Relaxed structures from a DFT study of interstitial H in amorphous In-Ga-Zn oxide (In:Ga:Zn = 10:1:1)

They can include metastable forms and reference structures, such as a clean host or a free molecule. Learned potentials proposed many of the starting structures, and made any amorphous part.

A periodic cell (Ga6HIn60O105Zn6, charge -1), relaxed in HSE06:
178
Lattice="13.3438 0 0 0 13.3438 0 0 0 13.3438" pbc="T T T"
In 8.264 7.043 0.136
O 3.242 1.715 0.165
O 5.974 0.949 0.256
In 11.873 1.523 0.295
O 4.148 5.945 0.285
O 0.332 2.607 0.432
O 9.274 8.984 0.444
O 6.478 9.179 0.357
Ga 11.137 9.302 0.443
O 6.888 5.526 0.536
In 3.337 3.899 0.554
O 4.162 11.768 0.747
O 8.096 12.15 0.661
O 1.245 10.69 0.797
O 11.48 11.121 0.811
O 12.806 5.125 1.14
In 6.611 2.925 1.227
Ga 1.763 8.941 1.243
O 10.664 2.918 1.284
In 5.224 10.21 1.645
In 11.073 6.042 1.695
O 3.541 8.978 1.667
In 9.956 12.5 1.678
In 4.837 0.116 1.846
O 11.612 8.121 1.752
In 5.301 5.846 1.999
In 13.234 11.717 2.042
O 11.973 0.142 2.104
Zn 0.203 3.601 2.082
O 4.942 3.777 2.101
O 9.017 6.87 2.209
O 2.127 4.182 2.334
In 9.289 8.832 2.772
O 6.31 1.327 2.946
O 1.325 8.134 2.874
O 9.436 10.869 2.902
O 5.926 11.883 2.931
O 9.145 0.535 3.011
O 3.306 0.898 3.004
In 9.802 2.579 3.102
O 7.913 3.578 3.059
O 3.796 6.458 3.34
O 10.476 4.825 3.394
In 1.702 5.999 3.446
O 12.588 10.388 3.505
O 6.588 6.261 3.555
O 5.425 9.11 3.636
O 0.38 2.513 3.721
In 2.805 2.805 3.83
In 8.519 5.508 3.833
In 12.721 8.329 3.759
In 3.28 8.731 3.763
O 0.715 12.67 3.776
O 13.031 6.228 3.929
In 7.479 13.104 3.922
O 3.233 10.808 4.136
In 12.401 0.716 4.182
O 10.683 8.424 4.376
Zn 10.614 10.75 4.391
In 6.469 2.783 4.477
Ga 6.495 7.853 4.465
In 2.734 12.898 4.456
H 0.17 2.978 4.568
O 8.032 8.808 4.551
O 10.992 2.21 4.729
In 5.309 10.955 4.776
O 4.577 3.473 4.876
O 2.213 4.716 5.132
In 11.741 5.089 5.115
O 11.507 12.285 5.117
O 2.725 7.498 5.348
In 4.08 5.765 5.357
In 0.061 11.239 5.385
O 2.567 1.643 5.626
O 7.108 11.77 5.602
O 7.284 1.151 5.653
O 8.617 6.476 5.729
O 0.184 9.105 5.729
Ga 9.419 8.294 5.776
O 4.457 12.681 5.757
O 7.551 3.897 5.97
O 5.683 7.138 5.964
O 12.989 3.689 6.147
O 9.773 10.315 6.158
O 12.904 0.733 6.303
O 1.748 12.206 6.272
O 4.708 9.945 6.531
In 3.904 2.823 6.836
Zn 1.151 4.629 6.765
In 11.588 2.181 6.917
In 6.938 5.651 6.941
In 1.81 8.197 6.991
In 5.987 13.296 7.042
In 8.509 2.242 7.064
In 10.793 12.175 7.135
In 1.35 0.785 7.167
O 4.659 4.822 7.174
In 3.36 11.319 7.242
O 9.981 0.711 7.251
O 10.369 7.871 7.319
In 8.045 10.704 7.251
In 10.367 5.681 7.376
In 12.179 8.791 7.395
O 12.504 10.994 7.413
O 5.47 1.859 7.711
O 0.174 7.151 7.66
O 10.184 3.472 7.806
In 5.376 8.503 7.81
O 7.486 8.851 7.943
O 1.975 9.988 8.202
O 3.429 7.662 8.263
O 2.558 2.02 8.352
O 7.012 12.082 8.442
O 1.902 5.029 8.466
O 8.515 5.654 8.483
O 4.355 12.566 8.548
O 6.085 6.672 8.661
O 9.672 11.168 8.739
O 12.326 1.89 9.013
O 7.808 2.581 8.979
In 4.074 5.817 9.015
O 1.244 12.931 9.019
O 11.539 5.563 9.136
In 0.314 10.993 9.258
In 0.241 6.093 9.477
In 7.871 7.458 9.537
O 12.43 9.18 9.491
In 5.769 2.733 9.598
O 4.878 9.63 9.612
Ga 8.332 4.2 9.652
In 3.112 0.303 9.87
In 11.492 3.56 9.873
O 4.061 3.964 9.939
In 2.079 3.421 9.959
In 2.901 9.054 9.97
Zn 8.585 12.154 9.985
In 5.64 11.707 10.148
In 10.538 9.748 10.185
In 13.201 0.615 10.346
O 12.138 12.131 10.25
O 0.194 4.136 10.419
O 9.662 7.896 10.429
O 6.733 4.39 10.51
O 1.646 7.393 10.49
O 4.81 1.277 10.689
O 9.708 4.42 10.808
O 1.71 1.552 10.944
Zn 10.721 6.344 10.938
O 4.45 6.712 11.001
O 1.356 10.246 11.011
O 7.336 13.112 10.99
O 6.864 10.299 11.161
O 3.76 12.107 11.165
O 12.583 6.477 11.505
O 9.632 11.105 11.513
O 7.147 7.234 11.611
In 0.123 8.473 11.554
In 5.586 8.703 11.663
O 11.598 3.058 12.009
In 5.763 5.38 12.044
O 3.594 9.085 12.095
O 11.772 9.496 12.099
In 11.473 11.993 12.203
In 2.755 6.767 12.301
Ga 4.74 1.686 12.435
O 2.045 4.712 12.388
O 13.12 0.157 12.472
In 13.269 4.543 12.527
In 2.819 11.004 12.625
In 7.99 0.483 12.781
O 5.186 3.454 12.753
In 8.03 10.471 12.846
Zn 1.474 1.359 12.889
In 9.773 3.751 12.863
O 10.256 0.227 13.06
O 8.143 2.536 13.209
O 9.994 5.83 13.167
O 1.232 7.849 13.254
